Relaxed structures: CuPd(110) on S-ended Ti2SC(0001) (211 MAX structure)

The metal film is strained to fit the substrate, and the learned potential PET-MAD placed it. DFT then relaxed the substrate's upper half and the film's two nearest planes, with the rest of the film rigid.

The interface (16 C, 24 Cu, 24 Pd, 16 S and 32 Ti atoms), relaxed in r2SCAN+rVV10:
112
Lattice="4.7932 -2.7673 0 6.3909 11.0693 0 0 0 29.1047" pbc="T T F"
Ti 3.195 -1.845 5.5
Ti 1.597 0.923 5.5
Ti 4.793 0.923 5.5
Ti 3.195 3.69 5.5
Ti 6.39 3.69 5.5
Ti 4.793 6.457 5.5
Ti 7.988 6.457 5.5
Ti 6.39 9.225 5.5
C 0 0 6.503
C 3.195 0 6.503
C 1.598 2.768 6.503
C 4.793 2.768 6.503
C 3.195 5.535 6.503
C 6.391 5.535 6.503
C 4.793 8.302 6.503
C 7.989 8.302 6.503
Ti 1.598 -0.922 7.686
Ti 4.793 -0.922 7.686
Ti 3.196 1.845 7.686
Ti 6.391 1.845 7.686
Ti 4.793 4.612 7.686
Ti 7.989 4.612 7.686
Ti 6.391 7.38 7.686
Ti 9.586 7.38 7.686
S 3.196 -1.845 9.363
S 1.598 0.922 9.363
S 4.793 0.922 9.363
S 3.196 3.69 9.363
S 6.391 3.69 9.363
S 4.793 6.457 9.363
S 7.989 6.457 9.363
S 6.391 9.224 9.363
Ti 1.596 -0.923 11.074
Ti 4.792 -0.922 11.074
Ti 3.194 1.841 11.071
Ti 6.387 1.843 11.067
Ti 4.793 4.612 11.066
Ti 7.988 4.611 11.066
Ti 6.391 7.383 11.068
Ti 9.588 7.381 11.072
C 4.79 -2.765 12.172
C 3.191 0 12.172
C 1.599 2.762 12.169
C 4.788 2.768 12.161
C 7.987 2.767 12.159
C 6.389 5.535 12.16
C 9.583 5.537 12.163
C 7.993 8.301 12.171
Ti 4.793 0.921 13.343
Ti 6.386 3.694 13.338
Ti 4.787 6.458 13.341
Ti 6.393 9.224 13.344
Ti 3.193 -1.838 13.365
Ti 1.59 0.92 13.362
Ti 3.196 3.693 13.355
Ti 7.985 6.453 13.356
S 3.197 1.837 14.877
S 6.382 1.854 14.92
S 4.804 4.633 14.899
S 7.973 4.589 14.904
S 6.38 7.386 14.926
S 9.594 7.38 14.878
S 4.808 -0.892 14.96
S 7.971 10.122 14.96
Cu 2.99 4.083 16.823
Cu 7.52 6.387 16.821
Cu 3.319 -1.031 16.855
Cu 0.928 0.358 16.872
Cu 5.51 2.628 16.947
Cu 5.242 7.702 16.943
Pd 5.552 0.091 17.159
Pd 3.2 1.554 17.174
Pd 7.744 3.892 17.16
Pd 5.266 5.136 17.164
Pd 9.815 7.477 17.176
Pd 7.463 8.931 17.156
Pd 4.515 -1.728 19.138
Pd 2.134 -0.322 19.133
Pd 6.665 1.971 19.149
Pd 4.246 3.353 19.147
Pd 8.78 5.671 19.144
Pd 6.395 7.039 19.148
Cu 4.399 0.832 19.306
Cu 1.987 2.217 19.307
Cu 6.519 4.519 19.303
Cu 4.129 5.912 19.303
Cu 8.648 8.22 19.308
Cu 6.262 9.592 19.305
Cu 3.148 -1.325 21.399
Pd 5.411 -0.172 21.399
Cu 0.751 0.059 21.399
Pd 3.015 1.212 21.399
Cu 5.278 2.365 21.399
Pd 7.541 3.518 21.399
Cu 2.881 3.749 21.399
Pd 5.145 4.902 21.399
Cu 7.408 6.055 21.399
Pd 9.672 7.208 21.399
Cu 5.012 7.439 21.399
Pd 7.275 8.592 21.399
Pd 4.346 -2.016 23.496
Pd 1.949 -0.633 23.496
Cu 4.213 0.52 23.496
Pd 6.476 1.673 23.496
Cu 1.816 1.904 23.496
Pd 4.08 3.057 23.496
Cu 6.343 4.21 23.496
Pd 8.607 5.363 23.496
Cu 3.947 5.594 23.496
Pd 6.21 6.747 23.496
Cu 8.473 7.9 23.496
Cu 6.077 9.284 23.496

The strained film alone (24 Cu and 24 Pd atoms), relaxed in r2SCAN+rVV10:
48
Lattice="4.7932 -2.7673 0 6.3909 11.0693 0 0 0 29.1047" pbc="T T F"
Cu 3.319 -1.027 17.013
Cu 0.925 0.357 17.016
Cu 5.45 2.659 17.035
Cu 3.047 4.046 17.034
Cu 7.58 6.357 17.027
Cu 5.186 7.738 17.029
Pd 5.58 0.122 17.104
Pd 3.186 1.508 17.102
Pd 7.713 3.817 17.107
Pd 5.315 5.197 17.111
Pd 9.846 7.51 17.104
Pd 7.449 8.892 17.103
Pd 4.503 -1.745 19.202
Pd 2.107 -0.36 19.198
Pd 6.634 1.946 19.208
Cu 1.978 2.184 19.25
Pd 4.238 3.33 19.205
Pd 8.766 5.639 19.2
Pd 6.368 7.02 19.202
Cu 4.375 0.8 19.25
Cu 6.508 4.491 19.254
Cu 4.107 5.877 19.254
Cu 8.635 8.182 19.251
Cu 6.241 9.564 19.251
Cu 3.148 -1.325 21.399
Pd 5.411 -0.172 21.399
Cu 0.751 0.059 21.399
Pd 3.015 1.212 21.399
Cu 5.278 2.365 21.399
Pd 7.541 3.518 21.399
Cu 2.881 3.749 21.399
Pd 5.145 4.902 21.399
Cu 7.408 6.055 21.399
Pd 9.672 7.208 21.399
Cu 5.012 7.439 21.399
Pd 7.275 8.592 21.399
Pd 4.346 -2.016 23.496
Pd 1.949 -0.633 23.496
Cu 4.213 0.52 23.496
Pd 6.476 1.673 23.496
Cu 1.816 1.904 23.496
Pd 4.08 3.057 23.496
Cu 6.343 4.21 23.496
Pd 8.607 5.363 23.496
Cu 3.947 5.594 23.496
Pd 6.21 6.747 23.496
Cu 8.473 7.9 23.496
Cu 6.077 9.284 23.496

The substrate's slab alone (16 C, 16 S and 32 Ti atoms), relaxed in r2SCAN+rVV10:
64
Lattice="4.7932 -2.7673 0 6.3909 11.0693 0 0 0 29.1047" pbc="T T F"
Ti 3.195 -1.845 5.5
Ti 1.597 0.923 5.5
Ti 4.793 0.923 5.5
Ti 3.195 3.69 5.5
Ti 6.39 3.69 5.5
Ti 4.793 6.457 5.5
Ti 7.988 6.457 5.5
Ti 6.39 9.225 5.5
C 0 0 6.503
C 3.195 0 6.503
C 1.598 2.768 6.503
C 4.793 2.768 6.503
C 3.195 5.535 6.503
C 6.391 5.535 6.503
C 4.793 8.302 6.503
C 7.989 8.302 6.503
Ti 1.598 -0.922 7.686
Ti 4.793 -0.922 7.686
Ti 3.196 1.845 7.686
Ti 6.391 1.845 7.686
Ti 4.793 4.612 7.686
Ti 7.989 4.612 7.686
Ti 6.391 7.38 7.686
Ti 9.586 7.38 7.686
S 3.196 -1.845 9.363
S 1.598 0.922 9.363
S 4.793 0.922 9.363
S 3.196 3.69 9.363
S 6.391 3.69 9.363
S 4.793 6.457 9.363
S 7.989 6.457 9.363
S 6.391 9.224 9.363
Ti 1.598 -0.923 11.053
Ti 4.793 -0.923 11.053
Ti 3.196 1.845 11.053
Ti 6.391 1.845 11.053
Ti 4.793 4.612 11.053
Ti 7.989 4.612 11.053
Ti 6.391 7.38 11.053
Ti 9.586 7.379 11.053
C 0 0 12.146
C 3.195 0 12.146
C 1.597 2.767 12.146
C 4.793 2.767 12.146
C 3.195 5.534 12.146
C 6.391 5.534 12.146
C 4.793 8.302 12.146
C 7.988 8.302 12.146
Ti 3.195 -1.845 13.4
Ti 1.597 0.922 13.4
Ti 4.792 0.922 13.4
Ti 3.195 3.69 13.4
Ti 6.39 3.69 13.4
Ti 4.792 6.457 13.4
Ti 7.988 6.457 13.4
Ti 6.39 9.224 13.4
S 1.597 -0.923 14.904
S 4.793 -0.923 14.904
S 3.195 1.845 14.904
S 6.391 1.845 14.904
S 4.793 4.612 14.904
S 7.988 4.612 14.904
S 6.391 7.38 14.904
S 9.586 7.38 14.904

The strained film alone (24 Cu and 24 Pd atoms), relaxed in r2SCAN+rVV10:
48
Lattice="4.7932 -2.7673 0 6.3909 11.0693 0 0 0 29.1047" pbc="T T F"
Cu 4.469 -1.835 17.018
Cu 2.073 -0.451 17.018
Cu 6.599 1.855 17.018
Cu 4.203 3.238 17.018
Cu 8.73 5.544 17.018
Cu 6.333 6.928 17.018
Pd 4.336 0.701 17.05
Pd 1.94 2.085 17.05
Pd 6.466 4.391 17.05
Pd 4.07 5.775 17.05
Pd 8.597 8.081 17.05
Pd 6.2 9.465 17.05
Pd 3.271 -1.145 19.211
Cu 5.534 0.008 19.204
Pd 0.874 0.239 19.211
Cu 3.137 1.392 19.204
Pd 5.401 2.545 19.211
Cu 7.664 3.698 19.204
Pd 3.005 3.928 19.211
Cu 5.268 5.082 19.204
Pd 7.532 6.234 19.211
Cu 9.794 7.388 19.204
Pd 5.135 7.618 19.211
Cu 7.398 8.772 19.204
Cu 4.47 -1.838 21.389
Cu 2.073 -0.454 21.389
Pd 4.337 0.699 21.389
Cu 6.6 1.852 21.389
Pd 1.94 2.083 21.389
Cu 4.203 3.236 21.389
Pd 6.467 4.389 21.389
Cu 8.73 5.542 21.389
Pd 4.07 5.773 21.389
Cu 6.334 6.926 21.389
Pd 8.597 8.079 21.389
Pd 6.201 9.462 21.389
Pd 3.271 -1.146 23.486
Cu 5.535 0.007 23.486
Pd 0.875 0.238 23.486
Cu 3.138 1.391 23.486
Pd 5.402 2.544 23.486
Cu 7.665 3.697 23.486
Pd 3.005 3.928 23.486
Cu 5.269 5.081 23.486
Pd 7.532 6.234 23.486
Cu 9.796 7.387 23.486
Pd 5.135 7.618 23.486
Cu 7.399 8.771 23.486
